Relaxed structures from a DFT study of Ge at the (10-11)[1-210] symmetric tilt grain boundary in hcp Ru

They can include metastable forms and reference structures, such as a clean host or a free molecule. Learned potentials proposed many of the starting structures, and made any amorphous part.

A periodic cell (1 Ge and 139 Ru atoms), relaxed in r2SCAN with the first 20 atoms held:
140
Lattice="6.7603 -4.8633 0 6.7603 4.8633 0 0 0 28.8611" pbc="T T T"
Ru 6.084 -2.667 0
Ru 8.788 -2.667 0
Ru 2.028 -0.428 0
Ru 4.732 -0.428 0
Ru 7.436 -0.428 0
Ru 10.14 -0.428 0
Ru 12.844 -0.428 0
Ru 4.732 2.196 0
Ru 7.436 2.196 0
Ru 10.14 2.196 0
Ru 7.436 -4.095 1.885
Ru 3.38 0.768 1.885
Ru 6.084 0.768 1.885
Ru 8.788 0.768 1.885
Ru 11.492 0.768 1.885
Ru 7.436 -4.095 26.977
Ru 3.38 0.768 26.977
Ru 6.084 0.768 26.977
Ru 8.788 0.768 26.977
Ru 11.492 0.768 26.977
Ru 4.73 -1.518 2.278
Ru 7.434 -1.517 2.279
Ru 10.138 -1.518 2.278
Ru 6.082 3.344 2.277
Ru 8.787 3.344 2.277
Ru 6.083 -3.009 3.975
Ru 8.788 -3.009 3.975
Ru 4.731 1.854 3.977
Ru 7.435 1.855 3.977
Ru 10.14 1.854 3.977
Ru 0.675 -0.39 4.3
Ru 3.378 -0.392 4.298
Ru 6.083 -0.392 4.297
Ru 8.786 -0.392 4.297
Ru 11.491 -0.392 4.298
Ru 4.73 -1.879 6.02
Ru 7.434 -1.881 6.018
Ru 10.14 -1.879 6.02
Ru 6.083 2.983 6.017
Ru 8.787 2.983 6.017
Ru 6.081 -4.123 6.362
Ru 2.026 0.741 6.362
Ru 4.73 0.742 6.367
Ru 7.433 0.742 6.366
Ru 10.137 0.742 6.366
Ru 3.378 -0.753 8.072
Ru 6.082 -0.753 8.067
Ru 8.787 -0.754 8.067
Ru 11.491 -0.753 8.072
Ru 7.434 4.113 8.068
Ru 4.73 -2.995 8.414
Ru 7.433 -2.997 8.419
Ru 3.376 1.869 8.414
Ru 6.082 1.866 8.412
Ru 8.784 1.866 8.412
Ru 2.023 0.383 10.138
Ru 4.731 0.377 10.131
Ru 7.433 0.38 10.135
Ru 10.137 0.377 10.131
Ru 12.844 0.383 10.137
Ru 3.365 -1.861 10.468
Ru 6.079 -1.866 10.455
Ru 8.786 -1.866 10.455
Ru 4.74 3.002 10.467
Ru 7.433 2.99 10.467
Ru 4.726 -3.361 12.145
Ru 3.38 1.502 12.145
Ru 7.434 -3.343 12.175
Ru 6.08 1.503 12.162
Ru 8.787 1.503 12.162
Ru 2.056 -0.79 12.521
Ru 4.727 -0.774 12.532
Ru 10.138 -0.774 12.532
Ru 6.047 4.074 12.518
Ru 7.432 -0.789 12.564
Ru 3.371 -2.2 14.431
Ru 6.108 -2.197 14.43
Ru 8.758 -2.197 14.43
Ge 0.671 0.352 14.431
Ru 3.388 0.413 14.431
Ru 6.056 0.399 14.431
Ru 8.809 0.398 14.431
Ru 11.477 0.412 14.431
Ru 7.433 2.591 14.429
Ru 4.734 2.663 14.431
Ru 2.057 -0.789 16.341
Ru 4.727 -0.775 16.329
Ru 7.432 -0.789 16.296
Ru 10.137 -0.774 16.329
Ru 6.047 4.074 16.342
Ru 4.726 -3.36 16.716
Ru 7.434 -3.342 16.686
Ru 3.38 1.503 16.716
Ru 6.08 1.503 16.699
Ru 8.786 1.503 16.699
Ru 3.366 -1.861 18.394
Ru 6.079 -1.866 18.406
Ru 8.787 -1.865 18.407
Ru 4.74 3.002 18.394
Ru 7.433 2.991 18.395
Ru 2.022 0.383 18.724
Ru 4.73 0.377 18.73
Ru 7.433 0.379 18.726
Ru 10.136 0.377 18.729
Ru 12.844 0.383 18.724
Ru 4.73 -2.995 20.447
Ru 7.433 -2.997 20.442
Ru 3.377 1.868 20.447
Ru 6.082 1.865 20.449
Ru 8.784 1.865 20.449
Ru 3.378 -0.754 20.789
Ru 6.082 -0.754 20.794
Ru 8.786 -0.754 20.795
Ru 11.49 -0.754 20.789
Ru 7.434 4.112 20.794
Ru 6.082 -4.123 22.499
Ru 2.026 0.741 22.498
Ru 4.73 0.742 22.494
Ru 7.434 0.742 22.495
Ru 10.138 0.742 22.495
Ru 4.731 -1.878 22.842
Ru 7.435 -1.88 22.844
Ru 10.14 -1.878 22.841
Ru 6.083 2.984 22.845
Ru 8.787 2.984 22.845
Ru 0.675 -0.39 24.562
Ru 3.378 -0.391 24.565
Ru 6.083 -0.392 24.565
Ru 8.787 -0.392 24.565
Ru 11.491 -0.391 24.564
Ru 6.082 -3.009 24.886
Ru 8.788 -3.009 24.886
Ru 4.731 1.854 24.885
Ru 7.435 1.855 24.884
Ru 10.14 1.854 24.885
Ru 4.731 -1.519 26.584
Ru 7.434 -1.518 26.582
Ru 10.139 -1.519 26.583
Ru 6.082 3.343 26.585
Ru 8.787 3.343 26.585

A periodic cell (1 Ge and 139 Ru atoms), relaxed in r2SCAN with the first 20 atoms held:
140
Lattice="6.7603 -4.8633 0 6.7603 4.8633 0 0 0 28.8611" pbc="T T T"
Ru 6.084 -2.667 0
Ru 8.788 -2.667 0
Ru 2.028 -0.428 0
Ru 4.732 -0.428 0
Ru 7.436 -0.428 0
Ru 10.14 -0.428 0
Ru 12.844 -0.428 0
Ru 4.732 2.196 0
Ru 7.436 2.196 0
Ru 10.14 2.196 0
Ru 7.436 -4.095 1.885
Ru 3.38 0.768 1.885
Ru 6.084 0.768 1.885
Ru 8.788 0.768 1.885
Ru 11.492 0.768 1.885
Ru 7.436 -4.095 26.977
Ru 3.38 0.768 26.977
Ru 6.084 0.768 26.977
Ru 8.788 0.768 26.977
Ru 11.492 0.768 26.977
Ru 4.731 -1.518 2.277
Ru 7.435 -1.52 2.277
Ru 10.138 -1.518 2.277
Ru 6.083 3.345 2.277
Ru 8.787 3.345 2.277
Ru 6.084 -3.011 3.972
Ru 8.787 -3.011 3.972
Ru 4.732 1.854 3.976
Ru 7.436 1.854 3.977
Ru 10.139 1.854 3.976
Ru 0.675 -0.395 4.295
Ru 3.378 -0.392 4.296
Ru 6.083 -0.394 4.297
Ru 8.787 -0.394 4.298
Ru 11.491 -0.392 4.296
Ru 4.729 -1.881 6.013
Ru 7.435 -1.884 6.021
Ru 10.141 -1.881 6.014
Ru 6.081 2.984 6.013
Ru 8.788 2.984 6.013
Ru 6.08 -4.12 6.36
Ru 2.027 0.743 6.36
Ru 4.729 0.739 6.361
Ru 7.433 0.735 6.366
Ru 10.139 0.739 6.36
Ru 6.082 -0.752 8.057
Ru 8.786 -0.752 8.057
Ru 3.371 -0.747 8.081
Ru 11.497 -0.746 8.08
Ru 7.434 4.1 8.073
Ru 4.73 -2.994 8.407
Ru 7.433 -2.996 8.413
Ru 3.375 1.869 8.408
Ru 6.081 1.861 8.414
Ru 8.785 1.861 8.414
Ru 2.026 0.357 10.109
Ru 4.719 0.382 10.132
Ru 7.432 0.358 10.142
Ru 10.148 0.382 10.132
Ru 12.84 0.357 10.109
Ru 6.072 -1.853 10.439
Ru 8.794 -1.851 10.438
Ru 3.374 -1.879 10.458
Ru 4.731 2.984 10.458
Ru 7.433 2.984 10.457
Ge 7.433 -3.344 12.123
Ru 4.71 -3.356 12.169
Ru 3.397 1.507 12.169
Ru 6.065 1.488 12.152
Ru 8.801 1.488 12.152
Ru 4.732 -0.784 12.547
Ru 7.432 -0.755 12.539
Ru 10.133 -0.784 12.547
Ru 2.04 -0.832 12.553
Ru 6.063 4.032 12.553
Ru 3.383 -2.215 14.449
Ru 0.672 0.436 14.392
Ru 3.375 0.405 14.43
Ru 6.081 0.416 14.437
Ru 8.783 0.415 14.437
Ru 11.49 0.406 14.43
Ru 4.72 2.648 14.448
Ru 7.432 2.671 14.389
Ru 6.054 -2.186 14.502
Ru 8.81 -2.186 14.502
Ru 2.012 -0.758 16.315
Ru 4.727 -0.782 16.314
Ru 7.432 -0.767 16.328
Ru 10.137 -0.782 16.315
Ru 6.092 4.106 16.316
Ru 4.73 -3.361 16.709
Ru 7.433 -3.346 16.701
Ru 3.378 1.502 16.709
Ru 6.081 1.522 16.715
Ru 8.786 1.523 16.715
Ru 3.378 -1.861 18.404
Ru 6.08 -1.863 18.41
Ru 8.786 -1.864 18.41
Ru 4.728 3.002 18.405
Ru 7.434 3.002 18.409
Ru 2.024 0.382 18.733
Ru 4.732 0.385 18.727
Ru 7.433 0.383 18.731
Ru 10.134 0.384 18.727
Ru 12.843 0.382 18.733
Ru 4.729 -2.994 20.448
Ru 3.377 1.869 20.448
Ru 7.433 -2.992 20.45
Ru 6.081 1.872 20.45
Ru 8.785 1.872 20.45
Ru 3.378 -0.75 20.794
Ru 6.082 -0.749 20.798
Ru 8.787 -0.749 20.798
Ru 11.49 -0.75 20.794
Ru 7.434 4.112 20.795
Ru 6.082 -4.118 22.499
Ru 2.026 0.746 22.499
Ru 4.73 0.744 22.499
Ru 7.434 0.745 22.5
Ru 10.138 0.744 22.499
Ru 4.731 -1.876 22.846
Ru 7.435 -1.876 22.846
Ru 10.139 -1.876 22.846
Ru 6.083 2.988 22.846
Ru 8.788 2.988 22.846
Ru 0.675 -0.389 24.566
Ru 3.379 -0.39 24.566
Ru 6.083 -0.389 24.566
Ru 8.787 -0.389 24.566
Ru 11.491 -0.39 24.566
Ru 6.083 -3.007 24.887
Ru 8.788 -3.008 24.887
Ru 4.731 1.857 24.887
Ru 7.435 1.857 24.887
Ru 10.139 1.857 24.887
Ru 4.731 -1.518 26.584
Ru 7.435 -1.519 26.584
Ru 10.139 -1.519 26.585
Ru 6.083 3.346 26.585
Ru 8.787 3.346 26.585

A periodic cell (1 Ge and 139 Ru atoms), relaxed in r2SCAN with the first 20 atoms held:
140
Lattice="6.7603 -4.8633 0 6.7603 4.8633 0 0 0 28.8611" pbc="T T T"
Ru 6.084 -2.667 0
Ru 8.788 -2.667 0
Ru 2.028 -0.428 0
Ru 4.732 -0.428 0
Ru 7.436 -0.428 0
Ru 10.14 -0.428 0
Ru 12.844 -0.428 0
Ru 4.732 2.196 0
Ru 7.436 2.196 0
Ru 10.14 2.196 0
Ru 7.436 -4.095 1.885
Ru 3.38 0.768 1.885
Ru 6.084 0.768 1.885
Ru 8.788 0.768 1.885
Ru 11.492 0.768 1.885
Ru 7.436 -4.095 26.977
Ru 3.38 0.768 26.977
Ru 6.084 0.768 26.977
Ru 8.788 0.768 26.977
Ru 11.492 0.768 26.977
Ru 4.73 -1.517 2.277
Ru 7.435 -1.516 2.28
Ru 10.139 -1.517 2.277
Ru 6.082 3.346 2.277
Ru 8.787 3.346 2.277
Ru 6.083 -3.005 3.975
Ru 8.789 -3.006 3.975
Ru 4.732 1.858 3.976
Ru 7.436 1.858 3.977
Ru 10.139 1.858 3.977
Ru 0.675 -0.386 4.298
Ru 3.379 -0.388 4.297
Ru 6.082 -0.389 4.296
Ru 8.787 -0.389 4.296
Ru 11.491 -0.387 4.297
Ru 4.731 -1.876 6.02
Ru 7.435 -1.873 6.017
Ru 10.14 -1.876 6.019
Ru 6.081 2.989 6.015
Ru 8.789 2.989 6.015
Ru 6.084 -4.116 6.36
Ru 2.025 0.747 6.361
Ru 4.729 0.746 6.362
Ru 7.434 0.744 6.368
Ru 10.14 0.746 6.362
Ru 3.377 -0.75 8.068
Ru 6.081 -0.744 8.063
Ru 8.788 -0.745 8.064
Ru 11.493 -0.75 8.068
Ru 7.434 4.113 8.069
Ru 4.738 -2.983 8.423
Ru 7.434 -2.998 8.42
Ru 3.37 1.88 8.423
Ru 6.082 1.874 8.408
Ru 8.786 1.874 8.408
Ru 2.023 0.382 10.134
Ru 4.729 0.387 10.135
Ru 7.434 0.406 10.135
Ru 10.138 0.386 10.134
Ru 12.845 0.382 10.134
Ru 6.061 -1.868 10.446
Ru 8.807 -1.868 10.446
Ru 4.724 3.004 10.45
Ru 3.383 -1.859 10.45
Ru 7.434 2.993 10.464
Ru 6.075 1.526 12.14
Ru 8.794 1.526 12.139
Ru 4.726 -3.363 12.152
Ru 7.434 -3.394 12.177
Ru 3.381 1.5 12.152
Ge 7.433 -0.853 12.524
Ru 2.047 -0.784 12.548
Ru 4.702 -0.796 12.54
Ru 10.164 -0.797 12.54
Ru 6.059 4.08 12.547
Ru 3.373 -2.219 14.441
Ru 0.672 0.396 14.441
Ru 3.386 0.395 14.431
Ru 6.111 0.399 14.415
Ru 8.754 0.4 14.415
Ru 11.479 0.396 14.43
Ru 4.733 2.644 14.439
Ru 7.433 2.649 14.449
Ru 6.075 -2.251 14.496
Ru 8.792 -2.251 14.496
Ru 2.026 -0.783 16.322
Ru 4.73 -0.769 16.319
Ru 7.431 -0.798 16.317
Ru 10.134 -0.769 16.319
Ru 6.078 4.08 16.322
Ru 7.434 -3.366 16.711
Ru 4.733 -3.349 16.694
Ru 3.373 1.515 16.693
Ru 6.082 1.501 16.7
Ru 8.785 1.501 16.7
Ru 3.379 -1.872 18.406
Ru 6.079 -1.869 18.412
Ru 8.787 -1.87 18.413
Ru 4.726 2.991 18.406
Ru 7.433 2.981 18.397
Ru 2.027 0.372 18.733
Ru 4.728 0.374 18.73
Ru 7.433 0.373 18.724
Ru 10.138 0.375 18.73
Ru 12.839 0.372 18.733
Ru 4.73 -3 20.448
Ru 7.433 -3.001 20.449
Ru 3.376 1.863 20.448
Ru 6.081 1.862 20.448
Ru 8.785 1.862 20.447
Ru 3.377 -0.757 20.794
Ru 6.083 -0.757 20.796
Ru 8.785 -0.757 20.797
Ru 11.491 -0.757 20.793
Ru 7.434 4.106 20.79
Ru 6.082 -4.125 22.498
Ru 2.025 0.739 22.498
Ru 4.73 0.739 22.499
Ru 7.434 0.739 22.498
Ru 10.138 0.739 22.499
Ru 4.731 -1.882 22.845
Ru 7.435 -1.881 22.844
Ru 10.139 -1.882 22.846
Ru 6.083 2.982 22.845
Ru 8.787 2.982 22.845
Ru 0.675 -0.393 24.565
Ru 3.379 -0.393 24.565
Ru 6.083 -0.393 24.565
Ru 8.787 -0.393 24.565
Ru 11.491 -0.393 24.565
Ru 6.083 -3.011 24.887
Ru 8.787 -3.01 24.887
Ru 4.731 1.854 24.886
Ru 7.435 1.854 24.886
Ru 10.139 1.853 24.886
Ru 4.73 -1.52 26.584
Ru 7.434 -1.52 26.584
Ru 10.139 -1.52 26.584
Ru 6.083 3.344 26.584
Ru 8.787 3.344 26.584

A periodic cell (1 Ge and 139 Ru atoms), relaxed in r2SCAN with the first 20 atoms held:
140
Lattice="6.7603 -4.8633 0 6.7603 4.8633 0 0 0 28.8611" pbc="T T T"
Ru 6.084 -2.667 0
Ru 8.788 -2.667 0
Ru 2.028 -0.428 0
Ru 4.732 -0.428 0
Ru 7.436 -0.428 0
Ru 10.14 -0.428 0
Ru 12.844 -0.428 0
Ru 4.732 2.196 0
Ru 7.436 2.196 0
Ru 10.14 2.196 0
Ru 7.436 -4.095 1.885
Ru 3.38 0.768 1.885
Ru 6.084 0.768 1.885
Ru 8.788 0.768 1.885
Ru 11.492 0.768 1.885
Ru 7.436 -4.095 26.977
Ru 3.38 0.768 26.977
Ru 6.084 0.768 26.977
Ru 8.788 0.768 26.977
Ru 11.492 0.768 26.977
Ru 4.731 -1.518 2.275
Ru 7.434 -1.518 2.276
Ru 10.138 -1.518 2.275
Ru 6.083 3.345 2.276
Ru 8.787 3.345 2.275
Ru 6.083 -3.008 3.974
Ru 8.788 -3.009 3.971
Ru 4.731 1.855 3.971
Ru 7.436 1.855 3.972
Ru 10.14 1.855 3.971
Ru 0.674 -0.391 4.294
Ru 3.379 -0.392 4.293
Ru 6.083 -0.391 4.293
Ru 8.787 -0.392 4.293
Ru 11.492 -0.391 4.294
Ru 4.731 -1.88 6.01
Ru 7.435 -1.88 6.01
Ru 10.14 -1.879 6.012
Ru 6.083 2.984 6.014
Ru 8.786 2.984 6.012
Ru 6.082 -4.124 6.359
Ru 2.026 0.742 6.357
Ru 4.731 0.742 6.358
Ru 7.433 0.742 6.358
Ru 10.138 0.742 6.356
Ru 3.378 -0.751 8.056
Ru 6.083 -0.757 8.066
Ru 8.788 -0.751 8.056
Ru 11.487 -0.751 8.059
Ru 7.438 4.112 8.058
Ru 4.727 -2.992 8.404
Ru 7.436 -2.992 8.403
Ru 3.377 1.868 8.406
Ru 6.082 1.863 8.413
Ru 8.787 1.868 8.405
Ru 2.022 0.389 10.136
Ru 4.727 0.378 10.121
Ru 7.437 0.378 10.121
Ru 10.141 0.389 10.136
Ru 12.842 0.369 10.125
Ru 3.37 -1.862 10.442
Ru 6.081 -1.866 10.441
Ru 8.793 -1.862 10.442
Ru 4.726 2.993 10.448
Ru 7.436 2.993 10.447
Ru 4.725 -3.373 12.111
Ru 7.44 -3.372 12.111
Ru 6.082 1.494 12.14
Ru 3.375 1.517 12.158
Ru 8.789 1.517 12.158
Ru 4.728 -0.759 12.508
Ru 7.435 -0.758 12.507
Ru 6.081 4.079 12.537
Ru 2.024 -0.78 12.552
Ru 10.137 -0.78 12.552
Ru 3.345 -2.217 14.431
Ge 6.08 -2.196 14.429
Ru 8.817 -2.218 14.431
Ru 0.648 0.422 14.431
Ru 3.386 0.395 14.43
Ru 6.081 0.434 14.431
Ru 8.775 0.396 14.431
Ru 11.512 0.422 14.431
Ru 4.7 2.653 14.431
Ru 7.461 2.654 14.431
Ru 2.024 -0.781 16.309
Ru 10.136 -0.78 16.308
Ru 6.08 4.079 16.325
Ru 4.727 -0.758 16.354
Ru 7.433 -0.758 16.355
Ru 3.374 1.518 16.703
Ru 6.082 1.495 16.721
Ru 8.788 1.517 16.703
Ru 4.724 -3.372 16.751
Ru 7.439 -3.371 16.75
Ru 3.369 -1.862 18.42
Ru 6.081 -1.866 18.421
Ru 8.793 -1.863 18.419
Ru 4.726 2.993 18.414
Ru 7.435 2.993 18.414
Ru 2.021 0.388 18.726
Ru 4.727 0.378 18.74
Ru 7.436 0.378 18.74
Ru 10.141 0.389 18.726
Ru 12.842 0.369 18.736
Ru 6.081 1.862 20.449
Ru 4.727 -2.993 20.458
Ru 7.436 -2.993 20.458
Ru 3.376 1.867 20.456
Ru 8.786 1.867 20.456
Ru 3.377 -0.752 20.805
Ru 6.082 -0.758 20.796
Ru 8.787 -0.751 20.805
Ru 11.487 -0.752 20.803
Ru 7.438 4.112 20.803
Ru 6.082 -4.124 22.502
Ru 2.026 0.742 22.505
Ru 4.731 0.743 22.504
Ru 7.433 0.743 22.503
Ru 10.138 0.742 22.505
Ru 10.14 -1.879 22.849
Ru 6.083 2.985 22.848
Ru 8.786 2.985 22.849
Ru 4.731 -1.879 22.851
Ru 7.435 -1.879 22.852
Ru 0.674 -0.392 24.568
Ru 3.379 -0.391 24.569
Ru 6.083 -0.392 24.569
Ru 8.787 -0.391 24.569
Ru 11.492 -0.392 24.568
Ru 6.083 -3.008 24.888
Ru 8.787 -3.009 24.89
Ru 4.732 1.855 24.89
Ru 7.435 1.855 24.89
Ru 10.14 1.854 24.89
Ru 4.731 -1.519 26.587
Ru 7.435 -1.519 26.586
Ru 10.138 -1.519 26.586
Ru 6.083 3.343 26.587
Ru 8.787 3.344 26.587

A slab (1 Ge and 140 Ru atoms), relaxed in r2SCAN with the first 20 atoms held:
141
Lattice="6.7603 -4.8633 0 6.7603 4.8633 0 0 0 39.89" pbc="T T F"
Ru 7.432 -4.081 17.035
Ru 3.376 0.782 17.035
Ru 6.08 0.782 17.035
Ru 8.784 0.782 17.035
Ru 11.488 0.782 17.035
Ru 6.08 -2.662 18.92
Ru 8.784 -2.662 18.92
Ru 2.024 -0.418 18.92
Ru 4.728 -0.418 18.92
Ru 7.432 -0.418 18.92
Ru 10.136 -0.418 18.92
Ru 12.84 -0.418 18.92
Ru 4.728 2.201 18.92
Ru 7.432 2.201 18.92
Ru 10.136 2.201 18.92
Ru 7.432 -4.086 20.806
Ru 3.376 0.777 20.806
Ru 6.08 0.777 20.806
Ru 8.784 0.777 20.806
Ru 11.488 0.777 20.806
Ru 2.025 -0.715 6.502
Ru 4.729 -0.715 6.502
Ru 7.433 -0.715 6.502
Ru 10.138 -0.715 6.502
Ru 6.081 4.148 6.502
Ru 4.728 -3.373 6.782
Ru 7.432 -3.373 6.782
Ru 3.376 1.491 6.782
Ru 6.08 1.491 6.782
Ru 8.784 1.491 6.782
Ru 3.376 -1.838 8.438
Ru 6.08 -1.838 8.438
Ru 8.784 -1.838 8.438
Ru 4.728 3.025 8.438
Ru 7.432 3.025 8.438
Ru 2.023 0.399 8.763
Ru 4.727 0.399 8.763
Ru 7.431 0.399 8.763
Ru 10.135 0.399 8.763
Ru 12.839 0.399 8.763
Ru 4.728 -2.983 10.514
Ru 7.432 -2.983 10.514
Ru 3.376 1.881 10.514
Ru 6.08 1.881 10.514
Ru 8.784 1.881 10.514
Ru 3.377 -0.739 10.853
Ru 6.081 -0.739 10.853
Ru 8.785 -0.739 10.853
Ru 11.489 -0.739 10.853
Ru 7.433 4.124 10.853
Ru 6.08 -4.107 12.552
Ru 2.024 0.756 12.552
Ru 4.728 0.756 12.552
Ru 7.432 0.756 12.552
Ru 10.137 0.756 12.552
Ru 4.728 -1.863 12.903
Ru 7.432 -1.863 12.903
Ru 10.136 -1.863 12.903
Ru 6.08 3 12.903
Ru 8.784 3 12.903
Ru 0.672 -0.379 14.625
Ru 3.376 -0.379 14.625
Ru 6.08 -0.379 14.625
Ru 8.784 -0.379 14.625
Ru 11.488 -0.379 14.625
Ru 6.08 -2.996 14.941
Ru 8.784 -2.996 14.941
Ru 4.728 1.868 14.941
Ru 7.432 1.868 14.941
Ru 10.136 1.868 14.941
Ru 4.728 -1.507 16.641
Ru 7.432 -1.507 16.642
Ru 10.136 -1.507 16.641
Ru 6.08 3.356 16.641
Ru 8.784 3.356 16.641
Ru 4.728 -1.509 21.198
Ru 7.432 -1.508 21.198
Ru 10.135 -1.509 21.198
Ru 6.08 3.355 21.198
Ru 8.784 3.355 21.198
Ru 6.081 -2.999 22.897
Ru 8.784 -2.999 22.897
Ru 4.728 1.864 22.897
Ru 7.432 1.864 22.897
Ru 10.137 1.864 22.897
Ru 0.672 -0.382 23.217
Ru 3.375 -0.382 23.218
Ru 6.079 -0.382 23.218
Ru 8.784 -0.382 23.218
Ru 11.489 -0.382 23.218
Ru 4.727 -1.869 24.939
Ru 7.432 -1.87 24.938
Ru 10.137 -1.869 24.939
Ru 6.081 2.994 24.937
Ru 8.783 2.994 24.938
Ru 6.079 -4.112 25.283
Ru 7.432 0.749 25.283
Ru 2.024 0.752 25.283
Ru 4.729 0.751 25.284
Ru 10.135 0.751 25.284
Ru 3.377 -0.74 26.99
Ru 6.082 -0.743 26.994
Ru 8.783 -0.743 26.993
Ru 11.488 -0.74 26.99
Ru 7.432 4.122 26.987
Ru 4.728 -2.985 27.336
Ru 7.432 -2.983 27.333
Ru 3.376 1.879 27.336
Ru 6.08 1.874 27.336
Ru 8.784 1.874 27.336
Ru 2.02 0.384 29.035
Ru 4.725 0.385 29.04
Ru 7.432 0.38 29.048
Ru 10.139 0.385 29.04
Ru 12.845 0.385 29.035
Ru 3.371 -1.859 29.375
Ru 6.082 -1.864 29.393
Ru 8.782 -1.864 29.392
Ru 4.732 3.004 29.375
Ru 7.432 3.003 29.377
Ru 7.431 -3.35 31.145
Ru 4.716 -3.345 31.108
Ru 3.386 1.518 31.108
Ru 6.079 1.53 31.11
Ru 8.784 1.53 31.11
Ru 2.029 -0.716 31.444
Ru 6.075 4.147 31.444
Ru 4.747 -0.713 31.458
Ru 7.432 -0.713 31.474
Ru 10.116 -0.712 31.457
Ru 6.069 -2.289 33.149
Ru 8.796 -2.291 33.149
Ru 3.373 -2.232 33.103
Ru 4.731 2.632 33.102
Ru 7.432 2.619 33.102
Ru 0.672 0.352 33.401
Ru 3.383 0.405 33.382
Ru 6.021 0.438 33.431
Ru 8.842 0.438 33.431
Ru 11.482 0.405 33.382
Ge 7.434 -1.053 34.833

A slab (1 Ge and 139 Ru atoms), relaxed in r2SCAN with the first 20 atoms held:
140
Lattice="6.7603 -4.8633 0 6.7603 4.8633 0 0 0 39.89" pbc="T T F"
Ru 7.432 -4.081 17.035
Ru 3.376 0.782 17.035
Ru 6.08 0.782 17.035
Ru 8.784 0.782 17.035
Ru 11.488 0.782 17.035
Ru 6.08 -2.662 18.92
Ru 8.784 -2.662 18.92
Ru 2.024 -0.418 18.92
Ru 4.728 -0.418 18.92
Ru 7.432 -0.418 18.92
Ru 10.136 -0.418 18.92
Ru 12.84 -0.418 18.92
Ru 4.728 2.201 18.92
Ru 7.432 2.201 18.92
Ru 10.136 2.201 18.92
Ru 7.432 -4.086 20.806
Ru 3.376 0.777 20.806
Ru 6.08 0.777 20.806
Ru 8.784 0.777 20.806
Ru 11.488 0.777 20.806
Ru 2.021 -0.719 6.503
Ru 4.726 -0.719 6.503
Ru 7.43 -0.719 6.503
Ru 10.134 -0.719 6.503
Ru 6.078 4.144 6.503
Ru 4.725 -3.376 6.783
Ru 7.429 -3.376 6.783
Ru 3.372 1.487 6.783
Ru 6.077 1.487 6.783
Ru 8.781 1.487 6.782
Ru 3.372 -1.842 8.439
Ru 6.077 -1.842 8.439
Ru 8.781 -1.842 8.439
Ru 4.724 3.022 8.439
Ru 7.429 3.022 8.439
Ru 2.02 0.396 8.764
Ru 4.724 0.396 8.764
Ru 7.428 0.396 8.764
Ru 10.132 0.396 8.764
Ru 12.836 0.396 8.764
Ru 4.725 -2.986 10.515
Ru 7.429 -2.986 10.514
Ru 3.373 1.878 10.515
Ru 6.077 1.878 10.515
Ru 8.781 1.878 10.515
Ru 3.374 -0.742 10.854
Ru 6.078 -0.742 10.854
Ru 8.782 -0.742 10.854
Ru 11.486 -0.742 10.854
Ru 7.43 4.122 10.854
Ru 6.078 -4.109 12.552
Ru 2.022 0.754 12.552
Ru 4.726 0.754 12.552
Ru 7.43 0.754 12.552
Ru 10.134 0.754 12.552
Ru 4.726 -1.865 12.903
Ru 7.43 -1.865 12.903
Ru 10.134 -1.865 12.903
Ru 6.078 2.998 12.903
Ru 8.782 2.998 12.903
Ru 0.67 -0.381 14.626
Ru 3.375 -0.381 14.626
Ru 6.079 -0.381 14.626
Ru 8.783 -0.381 14.626
Ru 11.487 -0.381 14.626
Ru 6.079 -2.997 14.941
Ru 8.783 -2.997 14.941
Ru 4.727 1.866 14.941
Ru 7.431 1.866 14.941
Ru 10.135 1.866 14.941
Ru 4.727 -1.507 16.642
Ru 7.431 -1.508 16.642
Ru 10.135 -1.507 16.642
Ru 6.079 3.356 16.642
Ru 8.783 3.356 16.642
Ru 4.727 -1.509 21.199
Ru 7.431 -1.508 21.2
Ru 10.136 -1.509 21.199
Ru 6.079 3.353 21.197
Ru 8.784 3.353 21.197
Ru 6.079 -3 22.896
Ru 8.785 -3 22.897
Ru 4.728 1.863 22.898
Ru 7.432 1.864 22.898
Ru 10.136 1.863 22.897
Ru 0.671 -0.381 23.22
Ru 3.376 -0.383 23.218
Ru 6.08 -0.382 23.217
Ru 8.783 -0.382 23.218
Ru 11.487 -0.383 23.218
Ru 4.728 -1.87 24.94
Ru 7.431 -1.87 24.94
Ru 10.135 -1.87 24.94
Ru 6.079 2.993 24.938
Ru 8.783 2.993 24.938
Ru 6.079 -4.115 25.282
Ru 2.022 0.748 25.282
Ru 4.728 0.751 25.286
Ru 7.431 0.752 25.284
Ru 10.134 0.751 25.286
Ru 3.376 -0.744 26.994
Ru 6.077 -0.741 26.991
Ru 8.785 -0.741 26.991
Ru 11.486 -0.744 26.994
Ru 7.431 4.122 26.992
Ru 4.725 -2.989 27.338
Ru 7.431 -2.987 27.34
Ru 3.376 1.875 27.338
Ru 6.079 1.877 27.333
Ru 8.782 1.877 27.333
Ru 2.026 0.386 29.036
Ru 4.728 0.378 29.042
Ru 7.43 0.385 29.042
Ru 10.134 0.378 29.042
Ru 12.835 0.386 29.036
Ru 3.369 -1.86 29.396
Ru 6.078 -1.859 29.375
Ru 8.783 -1.859 29.375
Ru 4.732 3.003 29.396
Ru 7.43 3.002 29.392
Ru 4.736 -3.346 31.127
Ru 7.431 -3.328 31.082
Ru 3.363 1.517 31.127
Ru 6.083 1.511 31.133
Ru 8.777 1.51 31.133
Ru 2.041 -0.737 31.42
Ru 6.059 4.127 31.42
Ru 4.724 -0.727 31.472
Ru 7.43 -0.733 31.458
Ru 10.136 -0.727 31.472
Ru 3.382 -2.271 33.114
Ru 6.075 -2.264 33.11
Ru 8.785 -2.267 33.111
Ru 4.718 2.593 33.114
Ru 7.431 2.597 33.145
Ru 3.371 0.38 33.408
Ru 6.067 0.403 33.382
Ru 8.792 0.401 33.382
Ru 11.49 0.38 33.407
Ge 0.67 0.342 33.523
